Relaxed surfaces of OTi2Cu12 (P-3)

Miller indices refer to the conventional cell with roughly a = 5.1 Å, c = 23.3 Å. A slab's termination, or an adsorbate's site, needn't be the most stable one. Unless it was free, the lattice is the bulk crystal's, which may come from another functional.

A (0001) slab (36 Cu, 3 O and 6 Ti atoms), relaxed in r2SCAN with the first 23 atoms held:
45
Lattice="5.0786 0 0 -2.5393 4.3982 0 0 0 36.038" pbc="T T F"
Cu 0 0 13.518
Cu 2.539 0 13.518
Cu -1.27 2.199 13.518
Cu 1.27 2.199 13.518
Cu 1.272 0.732 15.575
Cu 3.809 0.735 15.575
Cu 0 2.932 15.574
Cu 2.538 2.931 15.575
Cu -0.005 1.466 17.627
Cu 2.539 1.466 17.635
Cu -1.267 3.67 17.627
Cu 1.273 3.661 17.627
Cu 0 0 19.686
Cu -1.282 2.236 19.686
Cu 1.244 2.17 19.686
Cu 0.038 4.39 19.686
Cu 1.344 0.598 21.756
Cu 3.888 0.865 21.756
Cu 0 2.932 21.814
Cu 2.385 2.935 21.756
Ti 0.808 1.511 23.972
Ti -1.635 2.943 23.972
Ti 0.826 4.343 23.972
Cu 0 0 7.38
Cu 2.539 0 7.38
Cu -1.269 2.199 7.38
Cu 1.27 2.199 7.38
Cu 1.27 0.733 9.414
Cu 3.809 0.734 9.414
Cu 0 2.932 9.415
Cu 2.539 2.932 9.414
Cu 0.001 1.466 11.463
Cu 2.539 1.466 11.464
Cu -1.27 3.664 11.463
Cu 1.269 3.666 11.463
O 0 0 25.232
O 2.539 1.466 25.166
O 0 2.932 25.304
Ti 1.709 0.044 26.501
Ti 4.186 1.458 26.501
Ti 1.723 2.896 26.501
Cu 2.539 1.466 28.559
Cu 0.147 1.466 28.686
Cu -1.343 3.538 28.686
Cu 1.196 3.792 28.686
